Relaxed crystal structures

Ti35VBeGe35 (P1), relaxed in r2SCAN:
{"group": "P1", "cell": {"a": 9.993, "b": 10.85, "c": 11.216, "alpha": 78.5, "beta": 84.49, "gamma": 104.74}, "sites": [["V", "1a", 0.1117, 0.1012, 0.9383], ["Ti", "1a", 0.895, 0.2105, 0.7137], ["Ti", "1a", 0.6694, 0.3212, 0.4915], ["Ti", "1a", 0.4466, 0.4318, 0.2692], ["Ti", "1a", 0.224, 0.543, 0.0475], ["Ti", "1a", 0.0028, 0.6558, 0.8246], ["Ti", "1a", 0.7795, 0.7663, 0.6031], ["Ti", "1a", 0.5573, 0.8766, 0.3807], ["Ti", "1a", 0.3356, 0.9896, 0.1561], ["Ti", "1a", 0.4184, 0.3146, 0.7397], ["Ti", "1a", 0.1943, 0.4219, 0.521], ["Ti", "1a", 0.9727, 0.5358, 0.2944], ["Ti", "1a", 0.7502, 0.6471, 0.0727], ["Ti", "1a", 0.5276, 0.7582, 0.8511], ["Ti", "1a", 0.3031, 0.8775, 0.6353], ["Ti", "1a", 0.0835, 0.9802, 0.4061], ["Ti", "1a", 0.8616, 0.0908, 0.1835], ["Ti", "1a", 0.6361, 0.201, 0.9612], ["Ti", "1a", 0.1393, 0.406, 0.8134], ["Ti", "1a", 0.917, 0.5202, 0.5939], ["Ti", "1a", 0.6938, 0.6311, 0.3718], ["Ti", "1a", 0.4718, 0.7417, 0.1495], ["Ti", "1a", 0.2502, 0.8558, 0.9226], ["Ti", "1a", 0.0313, 0.9651, 0.7049], ["Ti", "1a", 0.804, 0.0758, 0.4828], ["Ti", "1a", 0.5823, 0.1864, 0.2611], ["Ti", "1a", 0.3613, 0.2941, 0.0371], ["Ti", "1a", 0.4428, 0.623, 0.6197], ["Ti", "1a", 0.2195, 0.7339, 0.3966], ["Ti", "1a", 0.9975, 0.8458, 0.1747], ["Ti", "1a", 0.7751, 0.9565, 0.9534], ["Ti", "1a", 0.5441, 0.0662, 0.7313], ["Ti", "1a", 0.3284, 0.1736, 0.516], ["Ti", "1a", 0.1085, 0.2893, 0.2857], ["Ti", "1a", 0.8874, 0.4012, 0.0636], ["Ti", "1a", 0.6654, 0.5128, 0.8416], ["Ge", "1a", 0.102, 0.3037, 0.0497], ["Ge", "1a", 0.88, 0.4155, 0.8286], ["Ge", "1a", 0.6571, 0.5263, 0.6069], ["Ge", "1a", 0.434, 0.637, 0.3849], ["Ge", "1a", 0.213, 0.7498, 0.1599], ["Ge", "1a", 0.9948, 0.8667, 0.9381], ["Ge", "1a", 0.7672, 0.9724, 0.7179], ["Ge", "1a", 0.5431, 0.0822, 0.4976], ["Ge", "1a", 0.3228, 0.1926, 0.2755], ["Be", "1a", 0.2827, 0.0596, 0.7469], ["Ge", "1a", 0.065, 0.1623, 0.5165], ["Ge", "1a", 0.8431, 0.2733, 0.2932], ["Ge", "1a", 0.6214, 0.3841, 0.071], ["Ge", "1a", 0.3992, 0.4955, 0.8495], ["Ge", "1a", 0.1777, 0.6084, 0.6266], ["Ge", "1a", 0.9543, 0.718, 0.4042], ["Ge", "1a", 0.732, 0.829, 0.1825], ["Ge", "1a", 0.5088, 0.9406, 0.9604], ["Ge", "1a", 0.1629, 0.2152, 0.7102], ["Ge", "1a", 0.9349, 0.3376, 0.4845], ["Ge", "1a", 0.7121, 0.4487, 0.262], ["Ge", "1a", 0.4896, 0.5588, 0.04], ["Ge", "1a", 0.2677, 0.67, 0.8172], ["Ge", "1a", 0.0457, 0.7823, 0.5949], ["Ge", "1a", 0.8226, 0.8933, 0.3736], ["Ge", "1a", 0.6002, 0.0042, 0.1511], ["Ge", "1a", 0.3712, 0.1109, 0.919], ["Ge", "1a", 0.8994, 0.1953, 0.9485], ["Ge", "1a", 0.6772, 0.305, 0.7267], ["Ge", "1a", 0.4537, 0.416, 0.5048], ["Ge", "1a", 0.2315, 0.5283, 0.2836], ["Ge", "1a", 0.0102, 0.6419, 0.059], ["Ge", "1a", 0.7889, 0.7533, 0.8379], ["Ge", "1a", 0.5631, 0.8625, 0.6164], ["Ge", "1a", 0.3422, 0.9722, 0.3945], ["Ge", "1a", 0.1217, 0.085, 0.1692]]}

Ti47NiBeGe47 (Pm), relaxed in r2SCAN:
{"group": "Pm", "cell": {"a": 13.366, "b": 11.167, "c": 10.192, "beta": 89.97}, "sites": [["Ni", "1a", 0.089, 0, 0.0729], ["Ti", "1a", 0.5889, 0, 0.0671], ["Ti", "1a", 0.0892, 0, 0.5676], ["Ti", "1a", 0.5895, 0, 0.5674], ["Ti", "1a", 0.3409, 0, 0.1849], ["Ti", "1a", 0.8381, 0, 0.182], ["Ti", "1a", 0.3339, 0, 0.6945], ["Ti", "1a", 0.8392, 0, 0.683], ["Ti", "2c", 0.0915, 0.3326, 0.0673], ["Ti", "2c", 0.5892, 0.3337, 0.0665], ["Ti", "2c", 0.0883, 0.3326, 0.5664], ["Ti", "2c", 0.5886, 0.333, 0.5677], ["Ti", "2c", 0.3378, 0.3306, 0.1816], ["Ti", "2c", 0.8401, 0.3328, 0.1825], ["Ti", "2c", 0.3377, 0.3326, 0.6846], ["Ti", "2c", 0.8405, 0.3325, 0.6831], ["Ti", "2c", 0.1628, 0.1678, 0.3131], ["Ti", "2c", 0.6613, 0.1665, 0.3171], ["Ti", "2c", 0.1639, 0.1649, 0.8145], ["Ti", "2c", 0.6602, 0.1665, 0.8171], ["Ti", "2c", 0.4113, 0.1667, 0.432], ["Ti", "2c", 0.9121, 0.1656, 0.4302], ["Ti", "2c", 0.4053, 0.1597, 0.9321], ["Ti", "2c", 0.9102, 0.1656, 0.9316], ["Ti", "1b", 0.161, 0.5, 0.3156], ["Ti", "1b", 0.661, 0.5, 0.3177], ["Ti", "1b", 0.1615, 0.5, 0.8172], ["Ti", "1b", 0.6589, 0.5, 0.8178], ["Ti", "1b", 0.4111, 0.5, 0.4323], ["Ti", "1b", 0.912, 0.5, 0.4329], ["Ti", "1b", 0.4106, 0.5, 0.9322], ["Ti", "1b", 0.9111, 0.5, 0.9317], ["Ge", "1a", 0.027, 0, 0.3289], ["Ge", "1a", 0.5251, 0, 0.3301], ["Ge", "1a", 0.0306, 0, 0.8432], ["Ge", "1a", 0.5228, 0, 0.831], ["Ge", "1a", 0.2752, 0, 0.4202], ["Ge", "1a", 0.7755, 0, 0.4194], ["Be", "1a", 0.2678, 0, 0.9308], ["Ge", "1a", 0.7743, 0, 0.9198], ["Ge", "2c", 0.0249, 0.3328, 0.3282], ["Ge", "2c", 0.5249, 0.3332, 0.3295], ["Ge", "2c", 0.0265, 0.3317, 0.8304], ["Ge", "2c", 0.5224, 0.3311, 0.831], ["Ge", "2c", 0.2749, 0.3337, 0.4192], ["Ge", "2c", 0.7755, 0.3332, 0.4201], ["Ge", "2c", 0.2743, 0.3322, 0.9221], ["Ge", "2c", 0.7746, 0.3336, 0.9196], ["Ge", "2c", 0.2233, 0.1542, 0.0693], ["Ge", "2c", 0.7249, 0.1672, 0.0797], ["Ge", "2c", 0.2258, 0.1665, 0.5774], ["Ge", "2c", 0.7255, 0.1667, 0.5801], ["Ge", "2c", 0.4748, 0.1668, 0.1682], ["Ge", "2c", 0.9802, 0.1633, 0.1662], ["Ge", "2c", 0.4734, 0.1652, 0.6698], ["Ge", "2c", 0.9762, 0.1641, 0.6702], ["Ge", "1b", 0.2267, 0.5, 0.0795], ["Ge", "1b", 0.7259, 0.5, 0.081], ["Ge", "1b", 0.2246, 0.5, 0.5797], ["Ge", "1b", 0.7253, 0.5, 0.581], ["Ge", "1b", 0.4736, 0.5, 0.1699], ["Ge", "1b", 0.9763, 0.5, 0.1686], ["Ge", "1b", 0.4744, 0.5, 0.6706], ["Ge", "1b", 0.9761, 0.5, 0.6707]]}

Ti47NiGe48 (Pm), relaxed in r2SCAN:
{"group": "Pm", "cell": {"a": 13.386, "b": 11.19, "c": 10.205, "beta": 90.13}, "sites": [["Ni", "1a", 0.0738, 0, 0.0886], ["Ti", "1a", 0.5884, 0, 0.0667], ["Ti", "1a", 0.0887, 0, 0.5669], ["Ti", "1a", 0.5896, 0, 0.5662], ["Ti", "1a", 0.3391, 0, 0.1815], ["Ti", "1a", 0.8384, 0, 0.1822], ["Ti", "1a", 0.3403, 0, 0.6797], ["Ti", "1a", 0.8396, 0, 0.6834], ["Ti", "2c", 0.0897, 0.3353, 0.0672], ["Ti", "2c", 0.5888, 0.3331, 0.0665], ["Ti", "2c", 0.0885, 0.3328, 0.5671], ["Ti", "2c", 0.5893, 0.3335, 0.5668], ["Ti", "2c", 0.338, 0.3311, 0.1812], ["Ti", "2c", 0.8385, 0.3336, 0.1836], ["Ti", "2c", 0.3383, 0.3333, 0.6841], ["Ti", "2c", 0.8402, 0.3325, 0.6836], ["Ti", "2c", 0.1611, 0.1681, 0.3168], ["Ti", "2c", 0.6611, 0.1665, 0.3172], ["Ti", "2c", 0.1621, 0.1677, 0.8145], ["Ti", "2c", 0.6615, 0.1671, 0.8169], ["Ti", "2c", 0.411, 0.1665, 0.4318], ["Ti", "2c", 0.9118, 0.1663, 0.4313], ["Ti", "2c", 0.4116, 0.1662, 0.9323], ["Ti", "2c", 0.9107, 0.1657, 0.9325], ["Ti", "1b", 0.161, 0.5, 0.3159], ["Ti", "1b", 0.6611, 0.5, 0.3177], ["Ti", "1b", 0.1618, 0.5, 0.8172], ["Ti", "1b", 0.661, 0.5, 0.8171], ["Ti", "1b", 0.4109, 0.5, 0.4315], ["Ti", "1b", 0.9112, 0.5, 0.4332], ["Ti", "1b", 0.4113, 0.5, 0.9313], ["Ti", "1b", 0.9109, 0.5, 0.9327], ["Ge", "1a", 0.025, 0, 0.3299], ["Ge", "1a", 0.5249, 0, 0.3289], ["Ge", "1a", 0.0293, 0, 0.8451], ["Ge", "1a", 0.526, 0, 0.8288], ["Ge", "1a", 0.2751, 0, 0.4173], ["Ge", "1a", 0.7755, 0, 0.4194], ["Ge", "1a", 0.2771, 0, 0.9147], ["Ge", "1a", 0.7748, 0, 0.9201], ["Ge", "2c", 0.0246, 0.3338, 0.3296], ["Ge", "2c", 0.5249, 0.3333, 0.3291], ["Ge", "2c", 0.0253, 0.333, 0.8306], ["Ge", "2c", 0.5251, 0.3334, 0.8293], ["Ge", "2c", 0.2751, 0.3337, 0.419], ["Ge", "2c", 0.7751, 0.3331, 0.4206], ["Ge", "2c", 0.2753, 0.3322, 0.9224], ["Ge", "2c", 0.7752, 0.3334, 0.9206], ["Ge", "2c", 0.2156, 0.1588, 0.0755], ["Ge", "2c", 0.7246, 0.1668, 0.0801], ["Ge", "2c", 0.2255, 0.1666, 0.5782], ["Ge", "2c", 0.7257, 0.1664, 0.5801], ["Ge", "2c", 0.4743, 0.1666, 0.1691], ["Ge", "2c", 0.977, 0.167, 0.1691], ["Ge", "2c", 0.4755, 0.1671, 0.6693], ["Ge", "2c", 0.9763, 0.1641, 0.6709], ["Ge", "1b", 0.2265, 0.5, 0.0796], ["Ge", "1b", 0.7247, 0.5, 0.0805], ["Ge", "1b", 0.2247, 0.5, 0.5796], ["Ge", "1b", 0.7259, 0.5, 0.5808], ["Ge", "1b", 0.4738, 0.5, 0.1693], ["Ge", "1b", 0.9745, 0.5, 0.1703], ["Ge", "1b", 0.4747, 0.5, 0.6689], ["Ge", "1b", 0.9758, 0.5, 0.6703]]}

Ti47RuBeGe47 (Pm), relaxed in r2SCAN:
{"group": "Pm", "cell": {"a": 13.36, "b": 11.174, "c": 10.193, "beta": 89.9}, "sites": [["Ru", "1a", 0.0876, 0, 0.0709], ["Ti", "1a", 0.5885, 0, 0.0674], ["Ti", "1a", 0.0898, 0, 0.567], ["Ti", "1a", 0.5896, 0, 0.5683], ["Ti", "1a", 0.3389, 0, 0.1862], ["Ti", "1a", 0.8396, 0, 0.1813], ["Ti", "1a", 0.3333, 0, 0.6954], ["Ti", "1a", 0.8397, 0, 0.6836], ["Ti", "2c", 0.091, 0.3318, 0.066], ["Ti", "2c", 0.5889, 0.3337, 0.0669], ["Ti", "2c", 0.0885, 0.3327, 0.5662], ["Ti", "2c", 0.5887, 0.3328, 0.5678], ["Ti", "2c", 0.3373, 0.3309, 0.1824], ["Ti", "2c", 0.8398, 0.3327, 0.1816], ["Ti", "2c", 0.3379, 0.3325, 0.6842], ["Ti", "2c", 0.84, 0.3326, 0.6829], ["Ti", "2c", 0.1638, 0.1673, 0.3141], ["Ti", "2c", 0.6611, 0.1666, 0.3172], ["Ti", "2c", 0.1635, 0.1636, 0.8166], ["Ti", "2c", 0.6601, 0.1662, 0.8173], ["Ti", "2c", 0.4116, 0.1667, 0.4328], ["Ti", "2c", 0.9125, 0.1657, 0.4305], ["Ti", "2c", 0.4053, 0.1602, 0.9324], ["Ti", "2c", 0.9097, 0.1671, 0.9316], ["Ti", "1b", 0.1618, 0.5, 0.3161], ["Ti", "1b", 0.6609, 0.5, 0.3175], ["Ti", "1b", 0.1612, 0.5, 0.8173], ["Ti", "1b", 0.6589, 0.5, 0.8175], ["Ti", "1b", 0.4114, 0.5, 0.4326], ["Ti", "1b", 0.9124, 0.5, 0.4325], ["Ti", "1b", 0.4104, 0.5, 0.9327], ["Ti", "1b", 0.9113, 0.5, 0.9316], ["Ge", "1a", 0.0267, 0, 0.3287], ["Ge", "1a", 0.5255, 0, 0.331], ["Ge", "1a", 0.0279, 0, 0.8373], ["Ge", "1a", 0.5223, 0, 0.8316], ["Ge", "1a", 0.2757, 0, 0.4224], ["Ge", "1a", 0.7754, 0, 0.4193], ["Be", "1a", 0.2677, 0, 0.9336], ["Ge", "1a", 0.7743, 0, 0.9203], ["Ge", "2c", 0.0261, 0.3329, 0.3285], ["Ge", "2c", 0.525, 0.3333, 0.3299], ["Ge", "2c", 0.0265, 0.3317, 0.8296], ["Ge", "2c", 0.5225, 0.3312, 0.8313], ["Ge", "2c", 0.2755, 0.3338, 0.4201], ["Ge", "2c", 0.7757, 0.3332, 0.4196], ["Ge", "2c", 0.2743, 0.3327, 0.9209], ["Ge", "2c", 0.774, 0.3339, 0.9191], ["Ge", "2c", 0.2263, 0.1572, 0.0705], ["Ge", "2c", 0.7245, 0.1669, 0.0797], ["Ge", "2c", 0.2256, 0.1667, 0.5785], ["Ge", "2c", 0.7256, 0.1666, 0.5802], ["Ge", "2c", 0.4744, 0.1665, 0.1692], ["Ge", "2c", 0.9778, 0.1657, 0.1679], ["Ge", "2c", 0.4734, 0.1651, 0.6703], ["Ge", "2c", 0.976, 0.1651, 0.6696], ["Ge", "1b", 0.2256, 0.5, 0.0796], ["Ge", "1b", 0.7256, 0.5, 0.0808], ["Ge", "1b", 0.2247, 0.5, 0.5801], ["Ge", "1b", 0.7251, 0.5, 0.5806], ["Ge", "1b", 0.4734, 0.5, 0.1702], ["Ge", "1b", 0.9767, 0.5, 0.1681], ["Ge", "1b", 0.4746, 0.5, 0.6707], ["Ge", "1b", 0.9757, 0.5, 0.6703]]}
